Relaxed structures: P4132 Ta3Al2C(110) on R-3m RbLuS2(0001)

2 cells of Ta3Al2C(110) on 10 of RbLuS2(0001), with [001] along [1-100]; the film is strained by −0.9% and −2.9% in the plane and +1.4% along its normal. The learned potential PET-MAD placed the film on the substrate, for up to three pairs of terminations. DFT then relaxed up to 6 Å on each side of the interface, with the rest of the substrate held and the rest of the film rigid, and the same atoms of each slab alone.

The interface (48 Al, 24 C, 30 Lu, 30 Rb, 60 S and 72 Ta atoms), relaxed in r2SCAN+rVV10:
264
Lattice="-5.9229 -3.4196 0 9.8715 -17.0979 0 0 0 53.76" pbc="T T F"
Rb 5.902 -17.11 7.323
Rb 3.927 -13.691 7.323
Rb 1.953 -10.271 7.323
Rb -0.021 -6.851 7.323
Rb -1.996 -3.432 7.323
S 3.939 -18.24 9.402
S 1.965 -14.821 9.402
S 5.921 -14.817 9.393
S -0.01 -11.401 9.402
S 3.946 -11.398 9.393
S -1.984 -7.981 9.402
S 1.972 -7.978 9.393
S -3.958 -4.562 9.402
S -0.002 -4.559 9.393
S -1.976 -1.139 9.393
Lu 7.904 -15.954 10.835
Lu 5.93 -12.534 10.835
Lu 3.956 -9.114 10.835
Lu 1.981 -5.695 10.835
Lu 0.007 -2.275 10.835
Lu 5.899 -19.388 10.856
Lu 3.924 -15.969 10.856
Lu 1.95 -12.549 10.856
Lu -0.024 -9.129 10.856
Lu -1.998 -5.71 10.856
S 5.926 -17.094 12.302
S 9.86 -17.102 12.303
S 3.952 -13.674 12.302
S 7.885 -13.683 12.303
S 1.977 -10.255 12.302
S 5.911 -10.263 12.303
S 0.003 -6.835 12.302
S 3.937 -6.843 12.303
S -1.971 -3.415 12.302
S 1.962 -3.424 12.303
Rb 3.949 -18.238 14.621
Rb 1.974 -14.818 14.621
Rb 5.923 -14.818 14.621
Rb 0 -11.399 14.621
Rb 3.949 -11.399 14.621
Rb -1.974 -7.979 14.621
Rb 1.974 -7.979 14.621
Rb -3.949 -4.559 14.621
Rb 0 -4.559 14.621
Rb -1.974 -1.14 14.621
S 3.949 -15.958 16.98
S 7.897 -15.958 16.98
S 1.974 -12.538 16.98
S 5.923 -12.538 16.98
S 0 -9.119 16.98
S 3.949 -9.119 16.98
S -1.974 -5.699 16.98
S 1.974 -5.699 16.98
S -3.949 -2.28 16.98
S 0 -2.28 16.98
Lu 5.923 -17.098 18.422
Lu 3.949 -13.678 18.422
Lu 7.897 -13.678 18.422
Lu 1.974 -10.259 18.422
Lu 5.923 -10.259 18.422
Lu 0 -6.839 18.422
Lu 3.949 -6.839 18.422
Lu -1.974 -3.42 18.422
Lu 1.974 -3.42 18.422
Lu 0 0 18.422
S 3.949 -18.238 19.864
S 1.974 -14.818 19.864
S 5.923 -14.818 19.864
S 0 -11.399 19.864
S 3.949 -11.399 19.864
S -1.974 -7.979 19.864
S 1.974 -7.979 19.864
S -3.949 -4.559 19.864
S 0 -4.559 19.864
S -1.974 -1.14 19.864
Rb 3.949 -15.958 22.222
Rb 7.897 -15.958 22.222
Rb 1.974 -12.538 22.222
Rb 5.923 -12.538 22.222
Rb 0 -9.119 22.222
Rb 3.949 -9.119 22.222
Rb -1.974 -5.699 22.222
Rb 1.974 -5.699 22.222
Rb -3.949 -2.28 22.222
Rb 0 -2.28 22.222
S -3.93 -6.839 24.545
S -1.977 -3.421 24.545
S 3.949 -20.51 24.55
S 1.98 -17.099 24.559
S 5.92 -17.092 24.569
S -0.005 -13.657 24.579
S 3.945 -13.678 24.57
S -1.956 -10.26 24.587
S 1.963 -10.254 24.595
S 0.014 -6.848 24.57
Lu 3.934 -18.247 26.009
Lu 1.956 -14.823 26.023
Lu 5.936 -14.799 26.009
Lu 3.965 -11.387 26.029
Lu -1.968 -7.971 26.026
Lu 1.998 -7.97 26.037
Lu -3.96 -4.579 26.005
Lu 0.02 -4.539 25.986
Lu -1.95 -1.141 25.992
Lu -0.017 -11.402 26.065
S 3.942 -15.958 27.43
S 1.985 -12.558 27.428
S 5.941 -12.535 27.417
S -1.967 -5.679 27.407
S 2.001 -5.668 27.408
S -3.95 -2.296 27.385
S 0.007 -2.277 27.414
S 7.91 -15.961 27.453
S -0.003 -9.09 27.485
S 3.943 -9.117 27.493
Rb 5.892 -17.169 29.453
Rb 0.086 -6.635 29.531
Rb 4.039 -13.651 29.581
Rb 1.892 -10.398 29.596
Rb -1.989 -3.384 29.551
Al 1.397 -15.14 32.099
Al 5.493 -9.857 32.089
Al -3.522 -6.59 32.083
Al 0.572 -1.3 32.09
Ta 8.285 -16.293 32.347
Ta 3.324 -7.739 32.348
Ta 3.554 -17.211 32.365
Ta -1.352 -8.697 32.356
Al 6.188 -18.026 33.214
Al 5.657 -15.491 33.195
Ta 4.861 -12.696 33.206
Ta 2.037 -12.275 33.201
Al 1.253 -9.478 33.229
Al 0.717 -6.95 33.236
Ta -0.068 -4.157 33.2
Ta -2.895 -3.727 33.206
C 2.959 -18.473 33.895
Al 3.227 -14.797 33.889
Al 3.675 -10.175 33.888
C -1.98 -9.927 33.897
Al -1.708 -6.253 33.885
Al -1.256 -1.629 33.88
Ta 4.488 -19.999 34.283
Ta 7.352 -13.526 34.29
Ta -0.448 -11.45 34.277
Ta 2.418 -4.979 34.282
Ta 0.488 -14.197 34.732
Ta -4.441 -5.649 34.727
Ta 4.205 -17.247 35.196
Ta 7.636 -16.278 35.194
C 5.545 -12.7 35.211
C 1.354 -12.275 35.209
Ta -0.731 -8.7 35.199
Ta 2.701 -7.73 35.198
C 0.613 -4.152 35.207
C -3.579 -3.727 35.212
Ta 3.451 -12.489 35.69
Ta -1.482 -3.939 35.689
Ta 6.487 -18.822 36.073
Ta 5.354 -14.703 36.073
Ta 1.551 -10.275 36.075
Ta 0.419 -6.154 36.074
Al 2.614 -15.187 36.432
Al 4.291 -9.79 36.433
Al -2.32 -6.638 36.431
Al -0.645 -1.242 36.43
C 5.92 -16.762 36.476
C 0.984 -8.214 36.48
Al 3.902 -19.351 37.154
Al 7.94 -14.176 37.153
Al -1.034 -10.802 37.155
Al 3.005 -5.626 37.153
Ta 1.065 -12.872 37.309
Ta 5.84 -12.105 37.307
Ta -3.87 -4.323 37.308
Ta 0.906 -3.555 37.306
Ta 7.354 -16.918 38.127
Ta 4.486 -16.607 38.131
Ta 2.419 -8.369 38.127
Ta -0.45 -8.058 38.131
Al 3.746 -13.741 38.279
Al 3.163 -11.236 38.282
Al -1.19 -5.192 38.279
Al -1.773 -2.687 38.282
Al 5.717 -19.092 38.998
Al 6.124 -14.433 38.993
C 0.492 -14.2 38.965
Al 0.782 -10.543 38.998
Al 1.188 -5.884 38.993
C -4.444 -5.651 38.965
Ta 1.999 -15.725 39.366
Ta 4.906 -9.252 39.37
Ta -2.937 -7.176 39.366
Ta -0.03 -0.703 39.37
Ta 2.958 -18.472 39.783
Ta -1.978 -9.923 39.783
C 8.024 -16.989 40.247
C 3.816 -16.539 40.245
Ta 1.749 -12.959 40.246
Ta 5.159 -12.02 40.245
C 3.088 -8.44 40.247
C -1.12 -7.99 40.245
Ta -3.187 -4.41 40.246
Ta 0.223 -3.471 40.245
Ta 5.92 -16.764 40.71
Ta 0.985 -8.215 40.71
Ta 4.02 -14.56 41.123
Ta 2.89 -10.422 41.125
Ta -0.916 -6.011 41.123
Ta -2.045 -1.873 41.125
Al 5.081 -19.472 41.481
Al 6.762 -14.057 41.48
C 3.454 -12.491 41.53
Al 0.146 -10.923 41.481
Al 1.827 -5.508 41.48
C -1.482 -3.942 41.53
Al 1.419 -15.072 42.204
Al 5.483 -9.905 42.206
Al -3.516 -6.524 42.204
Al 0.547 -1.356 42.206
Ta 3.547 -17.175 42.342
Ta 8.296 -16.354 42.341
Ta -1.389 -8.626 42.342
Ta 3.361 -7.805 42.341
Ta 4.89 -12.648 43.169
Ta 2.012 -12.332 43.172
Ta -0.046 -4.099 43.169
Ta -2.924 -3.783 43.172
Al 6.219 -18.022 43.289
Al 5.624 -15.508 43.291
Al 1.283 -9.473 43.289
Al 0.688 -6.959 43.291
Al 3.238 -14.817 44.014
Al 3.667 -10.165 44.017
Al -1.698 -6.268 44.014
Al -1.269 -1.616 44.017
C 2.961 -18.476 44.052
C -1.975 -9.927 44.052
Ta 4.477 -19.994 44.384
Ta 7.364 -13.536 44.385
Ta -0.459 -11.445 44.384
Ta 2.429 -4.987 44.385
Ta 0.491 -14.2 44.822
Ta -4.445 -5.651 44.822
Ta 4.255 -17.221 45.245
Ta 7.582 -16.311 45.241
Ta -0.681 -8.672 45.245
Ta 2.647 -7.762 45.241
C 5.601 -12.726 45.389
C 1.3 -12.256 45.39
C 0.665 -4.177 45.389
C -3.635 -3.707 45.39
Ta 3.452 -12.493 45.677
Ta -1.484 -3.945 45.677
Ta 6.524 -18.798 45.982
Ta 5.318 -14.735 45.981
Ta 1.589 -10.249 45.982
Ta 0.382 -6.186 45.981
Al 2.613 -15.288 46.435
Al 4.289 -9.69 46.436
Al -2.323 -6.739 46.435
Al -0.647 -1.141 46.436
C 5.92 -16.765 46.465
C 0.985 -8.216 46.465

The strained slab of P4132 Ta3Al2C(110) alone (48 Al, 24 C and 72 Ta atoms), relaxed in r2SCAN+rVV10:
144
Lattice="-5.9229 -3.4196 0 9.8715 -17.0979 0 0 0 28" pbc="T T F"
Al 1.427 -15.108 6.799
Al 5.493 -9.855 6.799
Al -3.509 -6.559 6.798
Al 0.557 -1.306 6.799
Ta 3.607 -17.238 7.056
Ta 8.249 -16.278 7.056
Ta -1.329 -8.689 7.056
Ta 3.312 -7.728 7.056
Al 6.195 -18.027 7.894
Al 5.66 -15.487 7.893
Ta 4.876 -12.698 7.872
Ta 2.044 -12.267 7.873
Al 1.26 -9.478 7.894
Al 0.725 -6.938 7.893
Ta -0.06 -4.149 7.872
Ta -2.892 -3.718 7.873
C 2.966 -18.467 8.591
Al 3.242 -14.798 8.584
Al 3.678 -10.168 8.585
C -1.969 -9.918 8.591
Al -1.694 -6.249 8.584
Al -1.258 -1.619 8.585
Ta 4.503 -19.991 8.963
Ta 7.353 -13.523 8.961
Ta -0.433 -11.442 8.963
Ta 2.417 -4.974 8.961
Ta 0.499 -14.192 9.419
Ta -4.437 -5.643 9.419
Ta 4.214 -17.241 9.884
Ta 7.642 -16.273 9.884
C 5.553 -12.696 9.885
C 1.367 -12.268 9.887
Ta -0.722 -8.692 9.884
Ta 2.706 -7.724 9.884
C 0.617 -4.147 9.885
C -3.569 -3.719 9.887
Ta 3.46 -12.482 10.367
Ta -1.476 -3.934 10.367
Ta 6.496 -18.818 10.759
Ta 5.36 -14.696 10.758
Ta 1.56 -10.269 10.759
Ta 0.424 -6.147 10.758
Al 2.62 -15.182 11.117
Al 4.3 -9.783 11.118
Al -2.316 -6.633 11.117
Al -0.636 -1.234 11.118
C 5.927 -16.757 11.162
C 0.991 -8.208 11.162
Al 3.91 -19.344 11.838
Al 7.947 -14.169 11.835
Al -1.026 -10.795 11.838
Al 3.011 -5.62 11.835
Ta 1.073 -12.866 11.99
Ta 5.848 -12.099 11.988
Ta -3.863 -4.317 11.99
Ta 0.912 -3.55 11.988
Ta 7.362 -16.912 12.809
Ta 4.493 -16.601 12.814
Ta 2.426 -8.363 12.809
Ta -0.443 -8.052 12.814
Al 3.753 -13.735 12.961
Al 3.17 -11.23 12.965
Al -1.182 -5.186 12.961
Al -1.766 -2.681 12.965
C 0.499 -14.194 13.648
C -4.436 -5.645 13.648
Al 5.724 -19.086 13.68
Al 6.131 -14.427 13.675
Al 0.789 -10.537 13.68
Al 1.195 -5.878 13.675
Ta 2.006 -15.719 14.048
Ta -2.929 -7.17 14.048
Ta 4.913 -9.246 14.053
Ta -0.023 -0.697 14.053
Ta 2.965 -18.466 14.466
Ta -1.971 -9.917 14.466
C 8.031 -16.983 14.93
C 3.823 -16.534 14.928
Ta 1.756 -12.953 14.929
Ta 5.166 -12.014 14.928
C 3.095 -8.434 14.93
C -1.112 -7.985 14.928
Ta -3.179 -4.404 14.929
Ta 0.23 -3.466 14.928
Ta 5.928 -16.758 15.392
Ta 0.992 -8.209 15.392
Ta 4.027 -14.554 15.805
Ta 2.897 -10.416 15.807
Ta -0.909 -6.005 15.805
Ta -2.038 -1.867 15.807
Al 5.088 -19.466 16.163
Al 6.769 -14.052 16.162
C 3.461 -12.485 16.212
Al 0.153 -10.917 16.163
Al 1.834 -5.503 16.162
C -1.475 -3.936 16.212
Al 1.426 -15.067 16.887
Al 5.49 -9.899 16.888
Al -3.509 -6.518 16.887
Al 0.554 -1.35 16.888
Ta 3.554 -17.169 17.024
Ta 8.303 -16.348 17.023
Ta -1.381 -8.62 17.024
Ta 3.368 -7.799 17.023
Ta 4.897 -12.642 17.851
Ta 2.019 -12.326 17.854
Ta -0.038 -4.093 17.851
Ta -2.916 -3.777 17.854
Al 6.226 -18.016 17.971
Al 5.631 -15.502 17.973
Al 1.29 -9.467 17.971
Al 0.696 -6.953 17.973
C 2.968 -18.47 18.734
Al 3.245 -14.811 18.697
Al 3.674 -10.159 18.699
C -1.968 -9.921 18.734
Al -1.691 -6.262 18.697
Al -1.261 -1.61 18.699
Ta 4.484 -19.988 19.067
Ta 7.372 -13.53 19.068
Ta -0.452 -11.439 19.067
Ta 2.436 -4.981 19.068
Ta 0.498 -14.195 19.504
Ta -4.438 -5.646 19.504
Ta 4.262 -17.215 19.927
Ta 7.589 -16.305 19.923
Ta -0.674 -8.666 19.927
Ta 2.654 -7.756 19.923
C 5.608 -12.72 20.071
C 1.308 -12.25 20.073
C 0.672 -4.171 20.071
C -3.628 -3.701 20.073
Ta 3.459 -12.488 20.359
Ta -1.476 -3.939 20.359
Ta 6.531 -18.792 20.664
Ta 5.325 -14.729 20.663
Ta 1.596 -10.243 20.664
Ta 0.389 -6.18 20.663
C 5.928 -16.759 21.147
Al 2.62 -15.283 21.117
Al 4.296 -9.684 21.118
C 0.992 -8.21 21.147
Al -2.316 -6.734 21.117
Al -0.639 -1.135 21.118
